Relaxed crystal structures

Tl4Si5O12 (C2/c), relaxed in PBE0:
{"group": "C2/c", "cell": {"a": 9.31, "b": 11.708, "c": 13.469, "beta": 95.61}, "sites": [["Tl", "8f", 0.0965, 0.032, 0.3793], ["Tl", "8f", 0.1717, 0.2052, 0.6269], ["Si", "4e", 0, 0.4845, 0.25], ["Si", "8f", 0.0648, 0.3054, 0.0832], ["Si", "8f", 0.2239, 0.3969, 0.9021], ["O", "8f", 0.0634, 0.4063, 0.1663], ["O", "8f", 0.0862, 0.2407, 0.4376], ["O", "8f", 0.1101, 0.3644, 0.9816], ["O", "8f", 0.1288, 0.4355, 0.7993], ["O", "8f", 0.1635, 0.0065, 0.0585], ["O", "8f", 0.1943, 0.2199, 0.1272]]}

HfSi2O6 (Ibam), relaxed in r2SCAN:
{"group": "Ibam", "cell": {"a": 5.042, "b": 11.662, "c": 9.966}, "sites": [["Hf", "4a", 0, 0, 0.25], ["Si", "8j", 0.1797, 0.1719, 0], ["O", "8j", 0.1239, 0.7811, 0], ["O", "16k", 0.2184, 0.0947, 0.1334]]}
